Relaxed structures: Sr0.5Pb0.5ZrO3/Sr0.5Pb0.5SnO3 on SrZrO3(001)

Each layer is strained to the substrate's lattice, and an alloy is one ordered cell. In a superlattice, the layers' middles were held while the interfaces relaxed.

Bulk Sr0.5Pb0.5ZrO3, strained in its (001) plane, started from a⁻a⁻c⁺ tilts (Sr0.5Pb0.5ZrO3), relaxed in r2SCAN:
{"group": "P2_1/m", "cell": {"a": 5.812, "b": 8.26, "c": 5.812, "beta": 90.0}, "sites": [["O", "2e", 0.0709, 0.75, 0.0142], ["O", "2e", 0.4294, 0.75, 0.5109], ["O", "4f", 0.2179, 0.0425, 0.2824], ["O", "4f", 0.2902, 0.0325, 0.7897], ["Pb", "2e", 0.0068, 0.25, 0.5159], ["Sr", "2e", 0.4951, 0.25, 0.0265], ["Zr", "2a", 0, 0, 0], ["Zr", "2d", 0.5, 0, 0.5]]}

Bulk Sr0.5Pb0.5ZrO3, strained in its (001) plane, started from a⁻a⁻c⁻ tilts (Sr0.5Pb0.5ZrO3), relaxed in r2SCAN:
{"group": "P2/c", "cell": {"a": 5.812, "b": 5.812, "c": 8.312, "beta": 90.36}, "sites": [["O", "2e", 0, 0.0524, 0.75], ["O", "2f", 0.5, 0.4448, 0.75], ["O", "4g", 0.2016, 0.2991, 0.022], ["O", "4g", 0.2928, 0.2074, 0.4748], ["Pb", "2f", 0.5, 0.0104, 0.75], ["Sr", "2e", 0, 0.4952, 0.75], ["Zr", "2a", 0, 0, 0], ["Zr", "2b", 0.5, 0.5, 0]]}

Bulk Sr0.5Pb0.5SnO3, strained in its (001) plane, started from a⁻a⁻c⁻ tilts (Sr0.5Pb0.5SnO3), relaxed in r2SCAN:
{"group": "P2/c", "cell": {"a": 5.812, "b": 5.812, "c": 8.017, "beta": 90.01}, "sites": [["O", "2e", 0, 0.4313, 0.25], ["O", "2f", 0.5, 0.0739, 0.25], ["O", "4g", 0.2532, 0.2535, 0.541], ["O", "4g", 0.2536, 0.2538, 0.959], ["Pb", "2e", 0, 0.0209, 0.75], ["Sn", "2c", 0, 0.5, 0], ["Sn", "2d", 0.5, 0, 0], ["Sr", "2f", 0.5, 0.4959, 0.75]]}

A superlattice of the two layers (72 O, 12 Pb, 11 Sn, 12 Sr and 13 Zr atoms), relaxed in r2SCAN:
120
Lattice="5.812 0 0 0 5.812 0 0 0 48.9207" pbc="T T T"
O 4.271 1.351 0.274
O 4.432 4.318 0.255
O 0.425 0.131 2.006
Pb 5.714 2.734 2.021
O 2.553 2.943 2.025
Sr 2.941 5.725 2.003
O 4.257 1.354 3.701
O 4.447 4.289 3.69
Sn 2.907 2.922 4.021
Sn 0.01 5.8 4.014
O 1.361 1.556 4.344
O 1.602 4.511 4.313
O 5.394 0.004 6.022
Sr 2.886 0.112 6.025
O 3.306 2.839 6.023
Pb 0.089 2.934 6.021
O 1.356 1.549 7.703
O 1.593 4.495 7.73
Sn 0 0 8.027
Sn 2.906 2.906 8.027
O 4.219 1.317 8.325
O 4.456 4.263 8.352
O 0.418 0.046 10.034
Pb 5.721 2.83 10.034
O 2.508 2.969 10.034
Sr 2.928 5.697 10.034
O 4.219 1.317 11.743
O 4.456 4.263 11.717
Sn 0 0 12.041
Sn 2.906 2.906 12.041
O 1.593 4.495 12.339
O 1.356 1.549 12.365
Sr 2.884 0.115 14.048
O 3.304 2.843 14.048
Pb 0.091 2.982 14.048
O 5.394 5.766 14.048
O 1.355 1.551 15.728
O 1.594 4.498 15.759
Sn 2.906 2.908 16.055
Sn 0 5.808 16.054
O 4.224 1.323 16.353
O 4.451 4.269 16.378
O 0.419 0.087 18.061
Pb 5.721 2.788 18.056
O 2.504 2.961 18.06
Sr 2.929 5.699 18.062
O 4.448 4.274 19.739
O 4.227 1.33 19.763
Sn 2.91 2.915 20.066
Sn 5.809 5.793 20.067
O 1.348 1.559 20.399
O 1.607 4.514 20.356
O 5.431 0.046 22.073
Sr 2.891 0.117 22.079
O 3.25 2.846 22.075
Pb 0.089 2.855 22.055
O 1.245 1.672 23.836
O 1.697 4.614 23.903
Zr 2.919 2.906 24.145
Zr 0.007 5.783 24.144
O 4.13 1.236 24.404
O 4.527 4.198 24.476
O 0.406 0.144 26.202
Pb 0.001 2.729 26.196
O 2.488 2.963 26.203
Sr 2.939 5.657 26.202
O 4.531 4.189 27.927
O 4.127 1.231 27.998
Zr 2.917 2.908 28.268
Zr 5.809 5.794 28.276
O 1.687 4.6 28.527
O 1.253 1.658 28.608
Sr 2.88 0.15 30.332
O 3.302 2.836 30.334
Pb 0.05 2.948 30.331
O 5.405 5.777 30.335
O 1.267 1.641 32.05
O 1.686 4.59 32.133
Zr 0 0 32.401
Zr 2.906 2.906 32.401
O 4.126 1.222 32.669
O 4.545 4.171 32.752
O 0.412 0.082 34.466
Pb 5.772 2.814 34.466
O 2.495 2.969 34.466
Sr 2.934 5.658 34.466
O 4.545 4.171 36.18
O 4.126 1.222 36.263
Zr 0 0 36.531
Zr 2.906 2.906 36.531
O 1.686 4.59 36.799
O 1.267 1.641 36.882
Sr 2.878 0.154 38.596
O 3.317 2.843 38.596
Pb 0.04 2.998 38.596
O 5.4 5.73 38.596
O 1.256 1.65 40.316
O 1.686 4.596 40.394
Zr 2.911 2.906 40.659
Zr 5.808 5.797 40.655
O 4.126 1.225 40.928
O 4.535 4.18 41.006
O 0.406 0.129 42.729
Pb 5.799 2.724 42.731
O 2.483 2.964 42.718
Sr 2.937 5.651 42.724
O 4.133 1.233 44.508
O 4.527 4.188 44.463
Zr 2.91 2.895 44.779
Zr 0.006 5.765 44.787
O 1.703 4.613 45.035
O 1.242 1.664 45.093
O 3.26 2.815 46.842
Sr 2.884 0.105 46.858
O 5.424 0.114 46.861
Pb 0.037 2.756 46.876
O 1.354 1.535 48.584
O 1.589 4.525 48.629
Zr 2.903 2.931 48.895
Sn 0.001 5.793 48.893
